Relaxed structures: amorphous Si49Te51

A learned potential made each cell by melting and quenching, and DFT then relaxed it at 0 K.

A cell of the glass, with its volume free (Si49Te51), relaxed in r2SCAN+rVV10:
100
Lattice="14.6576 0 0 0 14.6576 0 0 0 14.6576" pbc="T T T"
Si 2.955 12.472 0.029
Te 12.26 5.392 0.057
Si 14.062 3.594 0.448
Te 8.049 4.628 0.523
Te 11.531 9.141 0.532
Te 13.498 13.233 0.647
Te 11.179 1.449 0.922
Si 0.377 10.17 0.9
Te 0.743 7.739 1.452
Si 12.913 7.288 1.646
Si 12.981 10.93 1.62
Te 7.899 7.996 1.825
Si 7.138 10.384 1.917
Si 2.022 11.527 1.914
Si 2.245 3.889 2.117
Te 9.122 12.029 2.173
Te 5.353 13.497 2.389
Te 3.655 1.874 2.577
Si 7.48 3.669 2.822
Te 14.5 3.732 2.936
Te 3.552 9.732 2.87
Te 3.808 5.669 2.976
Si 7.737 13.848 3.335
Te 8.787 1.547 3.48
Si 5.21 3.608 3.533
Si 5.58 11.083 3.524
Te 0.141 0.165 3.646
Si 1.482 12.704 3.873
Si 12.382 7.027 4.006
Si 12.584 11.031 3.977
Te 11.039 4.809 4.225
Si 7.951 7.404 4.277
Si 8.511 5.124 4.414
Si 11.557 9.071 4.966
Te 11.359 13.014 5.024
Te 0.033 6.727 5.069
Te 0.216 10.849 5.067
Te 5.592 7.774 5.171
Te 3.378 13.494 5.237
Si 9.357 8.624 5.74
Si 13.429 14.369 5.703
Si 6.283 11.342 5.814
Te 7.367 13.674 5.809
Te 5.403 3.094 5.995
Te 12.868 2.031 6.536
Si 7.536 4.392 6.451
Si 7.844 9.949 6.968
Te 12.424 9.4 7.341
Te 4.205 11.163 7.291
Si 14.186 7.61 7.383
Te 9.171 2.789 7.515
Te 3.12 5.953 7.543
Si 6.48 8.121 7.538
Te 10.023 6.964 7.577
Te 14.579 13.379 7.731
Si 7.659 6.158 7.965
Te 1.881 2.202 8.16
Te 1.064 9.307 8.435
Si 14.276 1.124 8.489
Si 1.361 4.609 8.745
Te 13.63 5.521 8.754
Si 4.826 9.116 8.836
Te 9.047 11.119 8.902
Te 6.183 0.037 8.998
Si 2.919 7.816 9.246
Te 10.992 0.123 9.274
Si 7.678 2.047 9.412
Si 7.68 5.64 10.231
Si 13.09 0.732 10.555
Te 6.122 3.691 10.553
Si 9.41 1.336 10.794
Si 7.334 11.232 10.801
Si 5.826 9.465 10.906
Te 3.267 12.521 10.977
Te 2.08 4.543 11.132
Te 10.085 5.416 11.062
Si 6.888 13.505 11.13
Si 2.273 7.055 11.468
Te 13.959 11.771 11.525
Te 7.596 7.729 11.624
Te 12.768 3.02 11.827
Si 10.203 3.123 12.053
Te 14.649 7.97 12.123
Si 8.733 14.396 12.287
Si 4.981 13.788 12.43
Si 13.128 13.987 12.669
Te 10.712 12.936 12.803
Si 4.615 9.518 12.944
Si 2.771 10.974 12.902
Te 3.951 1.364 12.959
Si 0.553 10.247 13.117
Te 8.397 10.745 13.099
Te 3.93 7.136 13.406
Si 13.177 1.612 14.003
Te 7.536 1.021 14.083
Te 1.792 0.026 14.192
Si 9.413 2.694 14.276
Te 1.752 4.187 14.351
Si 6.196 10.605 14.387
Si 5.244 12.717 14.518

A cell of the glass, with its volume free (Si49Te51), relaxed in r2SCAN+rVV10:
100
Lattice="14.6452 0 0 0 14.6452 0 0 0 14.6452" pbc="T T T"
Te 13.579 6.272 0.047
Te 7.689 4.906 0.744
Si 0.579 14.021 0.819
Te 4.48 2.46 0.924
Si 5.022 10.799 0.973
Te 6.872 12.525 1.07
Te 11.241 7.389 1.243
Te 13.133 12.633 1.159
Si 14.25 10.295 1.272
Si 3.064 11.891 1.514
Te 7.796 8.43 1.678
Si 13.541 4.499 1.84
Te 3.454 7.383 1.784
Te 11.447 3.09 1.853
Te 1.128 3.269 1.853
Si 5.398 8.961 2.306
Si 12.677 9.012 2.528
Si 1.495 10.566 2.606
Te 3.62 13.853 3.059
Si 1.059 13.969 3.121
Te 7.204 1.729 3.412
Te 11.043 10.742 3.434
Te 9.239 14.421 3.517
Si 2.581 8.837 3.698
Si 13.298 5.429 3.972
Si 11.238 4.281 4.092
Si 0.534 11.95 4.177
Te 14.143 0.951 4.26
Te 4.012 4.996 4.43
Te 9.086 5.617 4.412
Si 13.547 7.72 4.354
Te 4.854 9.523 4.687
Si 12.932 11.698 4.859
Si 1.087 7.999 5.29
Si 10.575 0.437 5.538
Si 12.67 13.958 5.547
Si 6.909 2.44 5.829
Te 0.074 4.287 5.763
Si 2.032 5.886 5.846
Si 10.784 2.756 5.85
Te 8.554 11.487 6.109
Si 4.725 3.309 6.203
Si 8.732 3.879 6.225
Te 6.192 13.023 6.236
Te 11.965 8.025 6.33
Te 1.963 11.761 6.293
Te 3.248 1.223 6.389
Si 13.047 10.278 6.742
Si 0.696 9.675 7.004
Si 7.2 0.495 7.167
Si 9.468 0.04 7.584
Te 12.291 2.898 7.888
Si 3.063 6.157 7.93
Te 3.905 8.521 8.03
Te 13.434 13.856 7.983
Te 1.523 2.418 8.138
Si 9.753 12.421 8.178
Te 8.83 5.247 8.349
Si 12.06 11.768 8.291
Te 4.979 4.597 8.361
Te 7.635 9.543 8.635
Si 10.452 1.579 9.053
Te 5.719 0.844 9.226
Si 1.276 8.975 9.2
Si 1.635 6.653 9.694
Si 9.133 3.312 9.883
Si 8.757 11.318 10.036
Te 14.288 5.114 10.195
Te 13.529 8.807 10.254
Te 6.324 7.839 10.47
Si 12.508 11.062 10.475
Si 7.335 2.063 10.698
Te 2.521 10.675 10.68
Te 2.777 2.304 11.021
Te 10.79 0.082 11.13
Si 10.449 10.52 11.496
Te 7.072 12.647 11.549
Te 10.476 7.982 11.648
Te 3.131 6.79 11.744
Te 13.807 12.89 11.657
Si 8.378 0.343 11.944
Si 0.885 3.738 11.879
Te 10.211 4.19 12.006
Te 6.06 3.852 12.058
Si 8.063 7.628 12.283
Si 0.967 11.362 12.585
Si 8.105 5.325 12.921
Te 13.784 2.232 12.952
Te 3.857 13.941 12.979
Te 4.895 9.701 13.352
Si 3.051 1.624 13.572
Te 1.883 5.224 13.681
Te 0 9.287 13.652
Te 10.449 11.79 13.69
Si 7.983 11.419 13.755
Si 7.31 9.161 13.901
Si 2.065 12.707 14.216
Te 8.48 1.036 14.334
Si 6.641 2.83 14.407
Si 0.893 1.55 14.623

A cell of the glass, with its volume free (Si49Te51), relaxed in r2SCAN+rVV10:
100
Lattice="14.8098 0 0 0 14.8098 0 0 0 14.8098" pbc="T T T"
Si 7.968 11.571 0.24
Si 6.582 8.116 0.33
Te 0.883 10.484 0.35
Te 14.146 14.539 0.626
Te 10.51 9.15 0.933
Si 6.413 13.123 1.069
Si 7.786 4.884 1.412
Si 5.835 6.2 1.432
Si 8.078 9.547 1.448
Si 10.98 6.71 1.506
Si 4.289 12.227 1.648
Si 7.155 2.671 1.81
Si 13.322 4.135 1.823
Si 0.633 12.542 1.754
Si 2.615 13.814 1.818
Si 10.516 1.142 1.987
Te 0.85 3.275 2.206
Te 11.405 13.544 2.244
Te 13.248 6.543 2.601
Si 0.091 0.952 2.892
Si 9.355 5.775 2.879
Si 8.465 1.228 3.094
Si 11.788 2.801 3.055
Te 5.014 2.78 3.153
Te 7.211 13.85 3.362
Te 4.592 6.78 3.568
Te 7.65 9.69 3.923
Te 3.979 11.102 3.91
Te 14.42 11.955 3.969
Te 2.433 0.091 4.229
Si 10.222 4.079 4.314
Si 8.402 7.278 4.384
Te 11.492 9.214 4.401
Te 13.006 1.147 4.558
Si 1.943 12.353 4.853
Si 8.558 2.519 5.045
Si 6.457 3.645 5.096
Si 6.528 6.055 5.061
Si 10.251 7.574 5.773
Te 14.048 8.573 6.205
Te 11.273 5.273 6.258
Te 4.7 14.464 6.284
Te 3.184 8.345 6.537
Te 1.162 4.503 6.609
Si 8.913 1.591 7.215
Te 12.3 12.168 7.242
Si 5.593 3.301 7.26
Te 1.943 12.007 7.345
Te 6.55 7.011 7.382
Si 1.188 9.551 7.466
Te 0.124 0.777 7.634
Si 4.083 1.574 7.726
Si 2.664 6.197 7.737
Si 12.341 9.68 7.678
Te 11.381 1.772 7.782
Si 10.12 8.763 7.765
Te 8.308 10.378 7.827
Te 8.34 13.964 7.754
Si 1.915 2.525 7.99
Si 4.813 5.331 8.096
Te 7.69 3.254 8.662
Te 9.904 6.999 9.641
Si 12.704 12.824 9.623
Si 11.528 0.099 9.745
Si 2.038 6.891 9.899
Si 13.1 9.271 9.851
Te 13.44 5.127 10.121
Te 5.39 9.111 10.098
Te 0.982 9.277 10.105
Si 0.14 0.597 10.174
Te 4.151 0.858 10.196
Si 1.95 2.093 10.342
Te 9.13 14.394 10.362
Te 4.983 4.936 10.568
Si 12.181 7.24 10.598
Te 0.249 12.958 10.674
Si 4.024 7.2 11.058
Te 11.847 10.982 11.202
Si 0.739 5.654 11.399
Te 12.865 1.375 11.465
Si 5.397 10.293 12.32
Te 1.67 3.516 12.404
Te 7.795 11.105 12.541
Te 3.622 12.097 12.493
Te 7.464 3.37 12.586
Te 7.759 7.314 13.03
Te 11.939 7.718 13.037
Te 0.848 7.219 13.432
Si 3.443 7.183 13.357
Si 8.615 5.136 14.014
Te 5.845 14.707 13.953
Te 12.886 3.96 14.143
Si 10.984 5.647 14.188
Si 4.652 9.047 14.162
Te 9.971 1.683 14.424
Si 7.448 1.756 14.504
Te 2.091 0.329 14.586
Te 4.157 5.125 14.673
Si 3.346 10.935 14.727
Te 10.239 12.671 14.667

A cell of the glass, with its volume free (Si49Te51), relaxed in r2SCAN+rVV10:
100
Lattice="14.7611 0 0 0 14.7611 0 0 0 14.7611" pbc="T T T"
Si 8.047 3.672 0.036
Te 11.718 8.203 0.049
Te 3.242 9.788 0.229
Si 5.224 11.369 0.23
Te 0.142 13.271 0.195
Te 10.731 13.08 0.428
Si 10.922 5.834 0.456
Te 12.41 3.763 0.621
Te 7.54 10.545 0.782
Si 9.044 0.11 1.107
Si 4.923 13.355 1.444
Te 6.162 7.371 1.989
Si 7.062 14.064 2.037
Te 2.114 6.479 2.071
Si 3.911 8.411 2.216
Si 8.6 3.585 2.377
Si 12.569 8.543 2.424
Te 0.052 9.714 2.496
Te 9.727 5.843 2.689
Si 10.328 12.142 2.733
Si 7.978 12.04 2.802
Si 9.676 1.478 2.939
Te 3.344 2.54 2.962
Te 12.083 1.155 3.557
Si 5.473 5.709 3.744
Te 13.178 6.354 3.719
Te 10.72 9.818 3.652
Si 3.27 4.923 3.771
Si 0.577 7.659 3.846
Te 4.173 13.596 3.909
Si 6.279 0.261 4.002
Si 7.003 3.976 4.094
Te 3.534 10.047 4.08
Si 11.516 13.513 4.21
Si 5.329 2.328 4.56
Te 13.885 12.774 4.553
Te 7.096 10.954 4.898
Te 8.657 0.759 5.313
Te 14.646 3.845 5.28
Si 1.93 5.089 5.74
Si 5.595 6.916 5.694
Te 8.033 7.45 5.794
Si 1.773 7.444 5.923
Si 8.229 4.894 5.955
Si 3.909 8.451 6.023
Si 10.275 13.498 6.203
Te 10.652 4.571 6.648
Te 12.989 8.99 6.58
Si 4.373 2.232 6.745
Si 13.501 11.498 6.703
Si 8.496 11.992 6.722
Te 2.499 0.534 7.109
Si 3.353 4.252 7.385
Si 0.599 8.767 7.485
Te 1.149 11.265 7.512
Si 5.158 5.673 7.6
Si 6.988 4.29 7.818
Si 11.963 12.933 7.872
Te 6.52 1.824 8.048
Te 6.56 13.015 8.024
Te 9.361 10.092 8.126
Te 4.654 9.451 8.298
Te 10.046 6.41 8.679
Te 13.518 14.701 8.786
Si 4.965 7.14 9.414
Si 10.877 11.635 9.435
Te 0.152 3.459 9.559
Si 2.546 4.27 9.577
Si 8.148 4.991 9.679
Te 2.868 14.464 9.761
Te 0.745 7.936 9.897
Si 2.832 6.516 10.264
Te 12.622 10.199 10.395
Si 7.316 12.577 10.389
Te 9.33 2.922 10.491
Te 4.369 3.045 10.842
Te 12.114 6.225 10.902
Si 6.677 6.276 11.027
Te 9.645 13.208 10.971
Te 6.531 10.326 11.287
Si 13.878 14.371 11.313
Si 1.302 0.435 11.755
Si 14.513 3.858 12.038
Si 10.721 4.384 12.001
Te 2.724 11.613 12.002
Te 6.117 14.111 12.001
Si 5.138 4.974 12.268
Te 13.699 12.034 12.445
Te 12.035 0.671 12.675
Si 5.128 11.907 12.687
Te 3.229 6.544 12.763
Te 8.14 7.449 12.798
Si 12.462 3.127 12.907
Te 14.296 6.188 12.893
Te 1.4 2.453 13.313
Si 2.005 13.643 13.408
Si 9.303 5.312 13.608
Te 8.775 1.475 13.778
Te 3.882 0.202 14.571
Te 5.553 3.983 14.572

A cell of the glass, with its volume free (Si49Te51), relaxed in r2SCAN+rVV10:
100
Lattice="14.81 0 0 0 14.81 0 0 0 14.81" pbc="T T T"
Si 7.949 4.641 0.054
Te 1.768 9.511 0.27
Te 1.603 13.399 0.409
Si 5.23 1.91 0.568
Si 10.259 4.505 0.614
Si 3.774 5.529 0.63
Si 4.126 13.097 0.811
Te 9.334 13.773 0.876
Si 10.732 2.243 1.113
Te 1.27 5.716 1.113
Te 0.031 2.164 1.245
Te 4.964 7.714 1.244
Si 4.812 3.817 1.861
Si 4.615 0.186 2.089
Si 6.926 4.704 2.196
Si 8.671 7.779 2.182
Si 10.365 6.144 2.34
Te 4.288 11.19 2.49
Te 13.455 14.781 2.54
Te 12.433 7.735 2.737
Si 6.668 6.862 2.92
Te 8.524 11.602 3.076
Te 12.342 11.593 3.121
Si 11.462 1.445 3.204
Te 2.575 0.986 3.385
Te 6.365 14.595 3.825
Te 8.146 3.287 3.908
Si 9.067 9.327 3.852
Si 6.185 12.069 3.852
Te 3.855 3.323 4.137
Si 10.188 4.789 4.22
Te 14.2 4.268 4.292
Si 11.357 9.612 4.335
Te 9.978 14.738 4.465
Si 11.914 3.267 4.634
Te 1.205 12.047 4.716
Si 13.564 6.616 4.793
Si 13.724 13.03 4.782
Te 0.923 7.843 4.986
Te 6.233 7.034 5.414
Si 7.638 9.176 5.714
Te 5.931 11.027 6.136
Te 9.857 6.259 6.254
Si 12.231 7.074 6.645
Si 11.073 0.362 6.661
Si 11.59 9.344 6.697
Te 0.091 1.187 6.794
Si 13.203 14.123 6.84
Te 4.123 14.322 7.048
Te 11.4 2.823 7.062
Te 1.929 11.95 7.384
Si 0.705 7.818 7.531
Te 9.235 9.617 7.669
Te 9.078 14.108 7.89
Si 2.374 0.873 8.035
Te 3.028 3.348 8.026
Te 7.79 3.449 8.214
Si 0.362 10 8.246
Te 3.002 7.193 8.323
Si 12.9 10.461 8.335
Te 13.792 6.121 8.379
Te 12.854 12.888 9.012
Si 8.399 1.251 9.308
Te 5.874 6.105 9.966
Te 11.762 9.359 10.327
Te 1.867 0.655 10.535
Si 2.586 3.072 10.491
Si 7.56 4.346 10.55
Si 0.986 9.79 10.506
Te 6.393 0.497 10.616
Te 10.365 2.057 10.651
Si 2.63 8.088 10.685
Te 0.672 4.484 11.421
Te 2.241 11.843 11.35
Te 9.365 5.924 11.537
Si 13.807 9.569 11.793
Te 9.714 12.883 11.767
Si 6.517 2.67 11.902
Te 4.614 9.221 11.852
Si 4.278 3.371 12.136
Si 2.155 6.373 12.194
Si 5.718 6.957 12.339
Si 10.472 0.379 12.533
Te 12.962 0.412 13.03
Si 4.095 5.482 13.115
Te 13.459 7.468 13.152
Te 13.508 11.653 13.179
Te 11.889 4.351 13.488
Si 7.818 6.606 13.461
Si 1.163 11.502 13.631
Te 5.484 13.305 13.589
Te 3.244 1.771 13.807
Si 1.016 7.353 13.987
Si 9.109 11.846 14.002
Si 7.269 2.446 14.136
Te 6.913 10.553 14.248
Si 9.263 1.116 14.426
Te 10.656 9.812 14.397
Si 12.711 2.271 14.688
Si 8.48 8.526 14.76

A cell of the glass, with its volume free (Si49Te51), relaxed in r2SCAN+rVV10:
100
Lattice="14.8439 0 0 0 14.8439 0 0 0 14.8439" pbc="T T T"
Si 0.992 2.013 0.015
Si 6.376 9.216 0.152
Te 8.51 2.329 0.388
Si 6.101 2.94 0.746
Si 0.544 13.624 0.742
Te 3.863 6.236 0.789
Si 1.312 9.68 1.02
Si 4.411 1.402 1.303
Te 8.107 6.257 1.327
Te 12.182 11.059 1.43
Si 14.686 11.476 1.428
Te 12.94 4.702 1.45
Te 8.201 10.319 1.521
Te 13.038 7.489 1.716
Si 4.898 8.421 1.781
Te 10.838 0.081 1.925
Si 5.988 4.946 1.963
Te 3.42 10.46 2.191
Te 4.878 13.988 2.284
Si 0.907 2.086 2.358
Si 0.548 8.005 2.484
Si 1.922 6.06 2.616
Si 9.229 1.813 2.738
Si 0.237 4.308 2.714
Si 0.079 14.732 2.835
Te 3.233 2.52 3.268
Si 12.631 14.398 3.644
Si 7.974 8.968 3.703
Te 9.356 6.873 3.755
Si 14.706 11.492 3.811
Si 12.41 12.037 3.813
Si 5.861 7.915 3.865
Te 7.093 1.363 4.036
Si 5.585 5.593 4.147
Te 10.329 3.467 4.283
Te 6.914 12.328 4.43
Si 3.291 6.086 4.548
Te 1.364 13.389 4.607
Te 0.261 9.186 4.744
Te 14.379 4.873 5.035
Si 8.477 10.594 5.319
Si 8.227 2.924 5.638
Te 4.03 8.295 5.57
Te 11.02 10.99 5.677
Te 13.095 0.545 5.981
Si 1.791 5.214 6.104
Te 6.529 4.67 6.345
Si 6.396 13.389 6.693
Te 4.423 0.125 6.833
Te 3.365 11.217 7.149
Te 2.892 3.415 7.449
Si 8.994 1.633 7.453
Si 11.331 1.593 7.538
Te 7.536 9.726 7.539
Te 8.581 13.999 7.728
Te 12.058 4.001 7.92
Te 0.955 6.82 7.861
Si 5.805 11.53 7.956
Si 2.993 13.397 8.402
Te 9.012 6.52 8.829
Te 0.605 14.128 8.894
Si 1.778 4.853 9.188
Te 11.365 9.821 9.287
Te 0.67 10.138 9.432
Si 8.64 2.664 9.522
Te 11.7 0.109 9.592
Si 10.196 4.411 9.629
Te 6.469 3.775 9.737
Te 4.697 1.052 10.305
Si 5.526 11.742 10.288
Te 0.224 3.335 10.443
Si 10.116 8.011 10.473
Si 3.918 13.432 10.548
Te 4.32 9.516 10.561
Si 13.421 9.673 10.726
Si 0.552 12.311 10.738
Te 3.319 5.754 10.959
Te 9.547 0.974 11.211
Te 13.916 7.279 11.399
Si 11.526 6.863 11.938
Si 2.209 3.735 11.981
Te 10.885 4.452 12.074
Si 2.414 12.582 12.127
Te 13.399 11.762 12.221
Si 6.7 11.969 12.302
Si 3.904 2.167 12.434
Si 8.994 8.897 12.362
Te 9.113 11.394 12.608
Si 3.363 10.475 12.681
Te 6.883 7.65 13.053
Te 5.767 3.721 13.193
Te 6.523 14.257 13.393
Te 1.723 8.747 13.565
Te 10.88 8.279 13.94
Si 5.291 10.959 13.917
Te 14.037 0.346 14.07
Te 0.936 4.394 14.073
Si 2.565 13.639 14.245
Si 3.033 1.064 14.274
Si 4.781 13.031 14.813
